Relaxed surfaces of ScV3O9 (P-1)

Miller indices refer to the conventional cell with roughly a = 7.0 Å, b = 7.0 Å, c = 7.6 Å, alpha = 83.5°, beta = 124.9°, gamma = 96.8°. A slab's termination, or an adsorbate's site, needn't be the most stable one. Unless it was free, the lattice is the bulk crystal's, which may come from another functional.

A (100) slab with H added as an adsorbate (1 H, 36 O, 4 Sc and 12 V atoms, net moment 1 μB), relaxed in r2SCAN+U with the first 14 atoms held:
53
Lattice="7.0235 0 0 0.8795 7.5266 0 0 0 27.0513" pbc="T T F"
O 2.089 0.968 5.688
O 2.193 4.145 6.605
V 2.025 0.265 7.094
O 3.8 6.297 7.077
O 1.381 6.9 7.476
V 2.627 5.064 7.798
O 5.139 0.371 8.159
O 2.489 1.395 8.412
O 6.4 2.923 8.678
Sc 4.36 2.2 8.83
O 3.719 4.113 8.762
V 7.136 6.868 8.839
O 1.11 5.032 8.982
O 5.966 5.648 9.651
V 6.992 3.914 9.845
O 3.374 6.593 9.888
O 6.96 0.246 10.016
Sc 1.851 0.982 10.438
O 3.824 1.675 10.69
V 4.378 5.502 10.673
O 1.054 2.923 10.801
O 5.498 3.734 10.99
O 3.175 4.333 11.395
O 0.641 5.26 11.828
V 4.587 2.559 12.097
O 4.76 6.284 12.072
V 1.71 4.236 12.409
O 1.512 0.56 12.474
O 5.657 1.524 12.663
O 3.117 2.449 13.115
O 0.85 3.153 13.704
O 5.218 3.832 13.74
O 2.479 5.162 13.743
V 1.923 1.3 13.89
Sc 4.444 5.782 14.069
O 6.369 6.524 14.42
O 2.917 0.184 14.652
V 6.257 2.826 14.737
O 0.308 1.123 14.895
Sc 1.822 4.407 15.507
O 5.124 1.719 15.562
V 7.068 7.37 15.639
O 2.516 2.597 15.862
O 6.798 3.817 15.933
O 3.762 5.278 16.022
O 1.133 6.295 16.271
V 3.652 1.57 16.794
O 5.752 7.285 16.979
V 4.249 6.337 17.347
O 2.459 0.282 17.454
O 4.069 2.595 18.12
H 4.219 3.556 18.234
O 4.25 5.456 18.681

A (100) slab with H added as an adsorbate (1 H, 36 O, 4 Sc and 12 V atoms, net moment 1 μB), relaxed in r2SCAN+U with the first 14 atoms held:
53
Lattice="7.0235 0 0 0.8795 7.5266 0 0 0 27.0513" pbc="T T F"
O 2.089 0.968 5.688
O 2.193 4.145 6.605
V 2.025 0.265 7.094
O 3.8 6.297 7.077
O 1.381 6.9 7.476
V 2.627 5.064 7.798
O 5.139 0.371 8.159
O 2.489 1.395 8.412
O 6.4 2.923 8.678
Sc 4.36 2.2 8.83
O 3.719 4.113 8.762
V 7.136 6.868 8.839
O 1.11 5.032 8.982
O 5.966 5.648 9.651
V 6.993 3.914 9.842
O 3.396 6.594 9.934
O 6.958 0.25 10.015
Sc 1.847 0.987 10.423
O 3.819 1.684 10.686
V 4.408 5.512 10.724
O 1.076 2.944 10.782
O 5.509 3.735 11
O 3.2 4.342 11.462
O 0.68 5.288 11.884
V 4.585 2.547 12.095
O 4.799 6.278 12.124
O 1.512 0.485 12.437
V 1.722 4.234 12.449
O 5.645 1.493 12.629
O 3.128 2.406 13.133
O 0.797 3.026 13.518
O 5.247 3.842 13.725
V 1.903 1.256 13.837
O 2.457 5.088 13.876
Sc 4.441 5.77 14.153
O 6.355 6.509 14.567
O 2.876 0.16 14.66
V 6.357 2.89 14.677
O 0.338 1.157 14.917
O 5.17 1.778 15.488
Sc 1.977 4.599 15.749
V 7.044 7.455 15.72
O 2.553 2.615 15.858
O 6.934 3.881 15.853
O 3.855 5.265 16.109
O 1.217 6.471 16.403
V 3.742 1.695 16.723
H 1.682 0.233 17.126
O 5.83 7.512 17.052
O 2.555 0.379 17.529
V 4.469 6.239 17.567
O 4.188 2.605 17.917
O 4.466 5.644 19.024

A (100) slab with H added as an adsorbate (1 H, 36 O, 4 Sc and 12 V atoms, net moment 1 μB), relaxed in r2SCAN+U with the first 14 atoms held:
53
Lattice="7.0235 0 0 0.8795 7.5266 0 0 0 27.0513" pbc="T T F"
O 2.089 0.968 5.688
O 2.193 4.145 6.605
V 2.025 0.265 7.094
O 3.8 6.297 7.077
O 1.381 6.9 7.476
V 2.627 5.064 7.798
O 5.139 0.371 8.159
O 2.489 1.395 8.412
O 6.4 2.923 8.678
Sc 4.36 2.2 8.83
O 3.719 4.113 8.762
V 7.136 6.868 8.839
O 1.11 5.032 8.982
O 5.966 5.648 9.651
V 6.988 3.917 9.841
O 3.377 6.589 9.903
O 6.963 0.244 10.017
Sc 1.851 0.979 10.463
O 3.837 1.659 10.68
V 4.38 5.494 10.678
O 1.058 2.936 10.808
O 5.502 3.734 10.988
O 3.18 4.328 11.406
O 0.659 5.28 11.842
V 4.602 2.531 12.088
O 4.767 6.264 12.087
V 1.7 4.218 12.397
O 1.567 0.59 12.493
O 5.686 1.502 12.641
O 3.167 2.411 13.108
O 0.836 3.128 13.655
O 5.231 3.801 13.747
O 2.486 5.104 13.779
V 1.991 1.28 13.955
Sc 4.431 5.718 14.052
O 6.387 6.432 14.394
O 2.923 0.083 14.691
V 6.287 2.787 14.701
O 0.317 1.067 14.856
O 5.172 1.632 15.499
Sc 1.83 4.311 15.517
V 7.043 7.356 15.571
O 2.465 2.466 15.664
O 6.829 3.748 15.927
O 3.786 5.147 16.096
O 1.155 6.34 16.285
V 3.661 1.458 16.744
O 5.724 7.23 16.946
H 2.315 7.397 17.059
V 4.33 6.184 17.379
O 2.294 0.103 17.484
O 3.993 2.368 17.976
O 4.46 5.432 18.75

A (100) slab with H added as an adsorbate (1 H, 36 O, 4 Sc and 12 V atoms, net moment 1 μB), relaxed in r2SCAN+U with the first 14 atoms held:
53
Lattice="7.0235 0 0 0.8795 7.5266 0 0 0 27.0513" pbc="T T F"
O 2.089 0.968 5.688
O 2.193 4.145 6.605
V 2.025 0.265 7.094
O 3.8 6.297 7.077
O 1.381 6.9 7.476
V 2.627 5.064 7.798
O 5.139 0.371 8.159
O 2.489 1.395 8.412
O 6.4 2.923 8.678
Sc 4.36 2.2 8.83
O 3.719 4.113 8.762
V 7.136 6.868 8.839
O 1.11 5.032 8.982
O 5.966 5.648 9.651
V 6.98 3.919 9.837
O 3.392 6.578 9.909
O 6.972 0.251 9.999
Sc 1.891 0.993 10.424
O 3.815 1.725 10.684
V 4.389 5.488 10.697
O 1.066 2.936 10.798
O 5.5 3.727 10.974
O 3.187 4.342 11.482
O 0.628 5.254 11.866
O 4.8 6.276 12.09
V 4.62 2.582 12.17
O 1.434 0.406 12.403
V 1.652 4.164 12.39
O 5.647 1.474 12.662
O 3.068 2.286 13.093
O 0.78 3.007 13.541
O 5.107 3.769 13.651
V 1.873 1.181 13.782
O 2.398 5.026 13.854
Sc 4.345 5.641 14.013
O 6.317 6.429 14.517
O 2.813 0.051 14.613
V 6.324 2.763 14.717
O 0.258 1.041 14.913
O 5.043 1.53 15.551
Sc 1.849 4.416 15.638
V 6.909 7.436 15.631
O 2.467 2.492 15.823
O 6.865 3.794 15.899
O 3.78 5.162 16.114
O 1.236 6.38 16.353
V 3.54 1.48 16.712
H 1.946 6.942 16.763
O 5.825 7.157 17.087
O 2.437 0.129 17.421
V 4.336 6.205 17.428
O 3.989 2.321 17.955
O 4.26 5.475 18.821

A (100) slab with H added as an adsorbate (1 H, 36 O, 4 Sc and 12 V atoms, net moment 1 μB), relaxed in r2SCAN+U with the first 14 atoms held:
53
Lattice="7.0235 0 0 0.8795 7.5266 0 0 0 27.0513" pbc="T T F"
O 2.089 0.968 5.688
O 2.193 4.145 6.605
V 2.025 0.265 7.094
O 3.8 6.297 7.077
O 1.381 6.9 7.476
V 2.627 5.064 7.798
O 5.139 0.371 8.159
O 2.489 1.395 8.412
O 6.4 2.923 8.678
Sc 4.36 2.2 8.83
O 3.719 4.113 8.762
V 7.136 6.868 8.839
O 1.11 5.032 8.982
O 5.966 5.648 9.651
V 7 3.924 9.843
O 6.949 0.257 10.017
O 3.385 6.596 9.957
Sc 1.83 0.976 10.413
O 3.81 1.682 10.699
O 1.091 2.935 10.785
V 4.414 5.535 10.761
O 5.528 3.717 11.021
O 3.308 4.377 11.522
O 7.625 5.274 11.761
V 4.526 2.598 12.07
O 4.849 6.382 12.125
V 1.627 4.206 12.361
O 1.428 0.53 12.462
O 5.579 1.587 12.718
O 3.02 2.448 13.114
V 1.849 1.303 13.844
O 0.746 3.109 13.764
O 5.157 3.869 13.843
O 2.381 5.149 13.875
Sc 4.258 5.791 14.01
O 6.309 6.517 14.528
O 2.834 0.187 14.652
V 6.261 2.905 14.75
O 0.241 1.112 14.947
O 5.075 1.661 15.586
Sc 1.794 4.473 15.595
V 6.905 7.509 15.643
O 2.467 2.569 15.875
O 6.772 3.865 15.995
O 3.719 5.254 16.132
O 1.181 6.436 16.398
V 3.536 1.545 16.757
H 1.89 6.994 16.821
O 5.747 7.282 17.064
O 2.383 0.209 17.44
V 4.282 6.285 17.434
O 3.977 2.372 18.01
O 4.248 5.554 18.828

A (100) slab with H added as an adsorbate (1 H, 36 O, 4 Sc and 12 V atoms, net moment 1 μB), relaxed in r2SCAN+U with the first 14 atoms held:
53
Lattice="7.0235 0 0 0.8795 7.5266 0 0 0 27.0513" pbc="T T F"
O 2.089 0.968 5.688
O 2.193 4.145 6.605
V 2.025 0.265 7.094
O 3.8 6.297 7.077
O 1.381 6.9 7.476
V 2.627 5.064 7.798
O 5.139 0.371 8.159
O 2.489 1.395 8.412
O 6.4 2.923 8.678
Sc 4.36 2.2 8.83
O 3.719 4.113 8.762
V 7.136 6.868 8.839
O 1.11 5.032 8.982
O 5.966 5.648 9.651
V 7.001 3.923 9.85
O 3.373 6.592 9.931
O 6.945 0.259 10.016
Sc 1.828 0.978 10.409
O 3.805 1.687 10.7
V 4.405 5.535 10.733
O 1.087 2.931 10.786
O 5.525 3.711 11.025
O 3.306 4.38 11.501
O 7.62 5.26 11.75
V 4.5 2.616 12.076
O 4.843 6.4 12.088
O 1.387 0.521 12.435
V 1.639 4.215 12.372
O 5.542 1.613 12.76
O 2.963 2.479 13.091
V 1.787 1.311 13.813
O 2.412 5.193 13.848
O 0.752 3.185 13.853
O 5.108 3.874 13.873
Sc 4.297 5.857 13.972
O 6.292 6.514 14.506
O 2.803 0.25 14.624
V 6.196 2.89 14.788
O 0.219 1.13 14.913
Sc 1.652 4.512 15.503
O 5.079 1.668 15.702
V 7.009 7.399 15.669
O 2.532 2.735 16.011
O 6.688 3.84 16.04
O 3.729 5.434 16.14
O 1.105 6.361 16.338
V 3.601 1.721 16.846
O 5.73 7.156 17.101
V 4.21 6.414 17.415
O 2.469 0.373 17.523
O 4.084 2.564 18.103
H 4.19 4.481 18.792
O 4.178 5.455 18.875

A (100) slab with H added as an adsorbate (1 H, 36 O, 4 Sc and 12 V atoms, net moment 1 μB), relaxed in r2SCAN+U with the first 14 atoms held:
53
Lattice="7.0235 0 0 0.8795 7.5266 0 0 0 27.0513" pbc="T T F"
O 2.089 0.968 5.688
O 2.193 4.145 6.605
V 2.025 0.265 7.094
O 3.8 6.297 7.077
O 1.381 6.9 7.476
V 2.627 5.064 7.798
O 5.139 0.371 8.159
O 2.489 1.395 8.412
O 6.4 2.923 8.678
Sc 4.36 2.2 8.83
O 3.719 4.113 8.762
V 7.136 6.868 8.839
O 1.11 5.032 8.982
O 5.966 5.648 9.651
V 6.966 3.91 9.854
O 3.393 6.565 9.927
O 6.968 0.255 9.995
Sc 1.893 1 10.429
O 3.81 1.677 10.663
V 4.43 5.5 10.69
O 1.049 2.927 10.856
O 5.512 3.758 10.97
O 3.219 4.325 11.498
O 0.691 5.267 11.816
O 4.808 6.288 12.1
V 4.511 2.595 12.162
O 1.29 0.386 12.39
V 1.692 4.172 12.377
O 5.548 1.591 12.924
O 2.822 2.385 13.056
V 1.704 1.218 13.741
O 0.661 3.188 13.772
O 5 3.826 13.841
O 2.414 5.082 13.828
Sc 4.314 5.848 14.041
O 2.742 0.189 14.569
O 6.326 6.423 14.565
V 6.073 2.776 14.707
O 0.184 1.1 14.945
Sc 1.46 4.419 15.429
O 4.988 1.595 15.736
V 7.071 7.31 15.724
O 6.584 3.733 15.969
O 2.46 2.821 16.079
O 3.937 5.464 16.145
O 1.256 6.3 16.268
V 3.584 1.851 16.883
O 5.985 6.96 17.223
O 2.692 0.399 17.525
V 4.39 6.38 17.455
O 4.118 2.7 18.127
H 4.167 4.435 18.759
O 4.221 5.41 18.888

A (100) slab with H added as an adsorbate (1 H, 36 O, 4 Sc and 12 V atoms, net moment 1 μB), relaxed in r2SCAN+U with the first 14 atoms held:
53
Lattice="7.0235 0 0 0.8795 7.5266 0 0 0 27.0513" pbc="T T F"
O 2.089 0.968 5.688
O 2.193 4.145 6.605
V 2.025 0.265 7.094
O 3.8 6.297 7.077
O 1.381 6.9 7.476
V 2.627 5.064 7.798
O 5.139 0.371 8.159
O 2.489 1.395 8.412
O 6.4 2.923 8.678
Sc 4.36 2.2 8.83
O 3.719 4.113 8.762
V 7.136 6.868 8.839
O 1.11 5.032 8.982
O 5.966 5.648 9.651
V 6.979 3.918 9.843
O 3.381 6.587 9.879
O 6.971 0.253 9.996
Sc 1.892 1 10.431
O 3.823 1.718 10.687
V 4.379 5.495 10.658
O 1.05 2.927 10.812
O 5.497 3.719 10.988
O 3.178 4.349 11.426
O 0.625 5.251 11.806
O 4.789 6.292 12.052
V 4.581 2.609 12.183
O 1.357 0.433 12.394
V 1.668 4.194 12.372
O 5.579 1.501 12.76
O 2.962 2.363 13.027
O 0.768 3.162 13.687
O 5.031 3.766 13.683
V 1.81 1.207 13.769
O 2.429 5.121 13.755
Sc 4.399 5.705 13.976
O 2.817 0.122 14.536
O 6.375 6.378 14.493
V 6.225 2.699 14.754
O 0.233 1.041 14.897
Sc 1.62 4.413 15.42
V 7.062 7.258 15.686
O 5.051 1.465 15.813
O 2.483 2.642 15.858
O 6.735 3.709 15.965
O 3.811 5.301 16.054
O 1.257 6.281 16.264
V 3.566 1.74 16.806
O 5.927 6.718 17.138
V 4.32 6.235 17.365
O 2.685 0.28 17.458
O 3.973 2.656 18.053
H 4.071 4.314 18.692
O 4.12 5.294 18.808

A (100) slab with H added as an adsorbate (1 H, 36 O, 4 Sc and 12 V atoms, net moment 1 μB), relaxed in r2SCAN+U with the first 14 atoms held:
53
Lattice="7.0235 0 0 0.8795 7.5266 0 0 0 27.0513" pbc="T T F"
O 2.089 0.968 5.688
O 2.193 4.145 6.605
V 2.025 0.265 7.094
O 3.8 6.297 7.077
O 1.381 6.9 7.476
V 2.627 5.064 7.798
O 5.139 0.371 8.159
O 2.489 1.395 8.412
O 6.4 2.923 8.678
Sc 4.36 2.2 8.83
O 3.719 4.113 8.762
V 7.136 6.868 8.839
O 1.11 5.032 8.982
O 5.966 5.648 9.651
V 6.991 3.914 9.843
O 3.391 6.594 9.921
O 6.958 0.251 10.013
Sc 1.847 0.988 10.429
O 3.823 1.682 10.684
V 4.399 5.51 10.709
O 1.078 2.948 10.785
O 5.513 3.733 11.008
O 3.201 4.342 11.449
O 0.682 5.295 11.871
V 4.581 2.544 12.097
O 4.791 6.281 12.107
O 1.501 0.508 12.435
V 1.719 4.237 12.44
O 5.633 1.489 12.65
O 3.116 2.425 13.115
O 0.793 3.071 13.544
V 1.907 1.262 13.844
O 5.23 3.815 13.759
O 2.471 5.099 13.859
Sc 4.444 5.762 14.112
O 6.371 6.443 14.479
O 2.907 0.156 14.624
V 6.348 2.861 14.7
O 0.364 1.17 14.896
O 5.155 1.709 15.538
V 6.95 7.499 15.591
Sc 1.936 4.556 15.705
O 2.559 2.614 15.822
O 6.91 3.851 15.88
O 3.845 5.301 16.139
O 1.27 6.397 16.454
V 3.634 1.611 16.751
H 1.964 7.005 16.79
O 5.799 7.352 17.102
O 2.461 0.318 17.433
V 4.357 6.393 17.467
O 4.064 2.482 17.977
O 4.314 5.691 18.877

A (100) slab (36 O, 4 Sc and 12 V atoms), relaxed in r2SCAN+U with the first 14 atoms held:
52
Lattice="7.0235 0 0 0.8795 7.5266 0 0 0 27.0513" pbc="T T F"
O 2.089 0.968 5.688
O 2.193 4.145 6.605
V 2.025 0.265 7.094
O 3.8 6.297 7.077
O 1.381 6.9 7.476
V 2.627 5.064 7.798
O 5.139 0.371 8.159
O 2.489 1.395 8.412
O 6.4 2.923 8.678
Sc 4.36 2.2 8.83
O 3.719 4.113 8.762
V 7.136 6.868 8.839
O 1.11 5.032 8.982
O 5.966 5.648 9.651
V 6.992 3.914 9.843
O 3.393 6.596 9.921
O 6.959 0.249 10.014
Sc 1.848 0.988 10.427
O 3.826 1.677 10.682
V 4.397 5.51 10.711
O 1.071 2.942 10.786
O 5.508 3.734 11.005
O 3.193 4.346 11.44
O 0.669 5.274 11.88
V 4.58 2.549 12.092
O 4.79 6.277 12.113
O 1.499 0.507 12.437
V 1.719 4.225 12.445
O 5.63 1.499 12.653
O 3.104 2.429 13.097
O 0.798 3.059 13.569
V 1.902 1.269 13.84
O 5.225 3.828 13.767
O 2.48 5.107 13.843
Sc 4.454 5.78 14.122
O 6.371 6.519 14.515
O 2.903 0.175 14.622
V 6.323 2.857 14.716
O 0.331 1.127 14.9
O 5.18 1.732 15.559
Sc 1.923 4.556 15.681
V 7.065 7.422 15.699
O 2.573 2.647 15.78
O 6.902 3.843 15.892
O 3.795 5.363 16.123
O 1.158 6.388 16.372
V 3.665 1.691 16.746
O 5.787 7.382 17.053
V 4.263 6.488 17.441
O 2.493 0.461 17.468
O 4.103 2.608 17.938
O 4.208 5.782 18.845
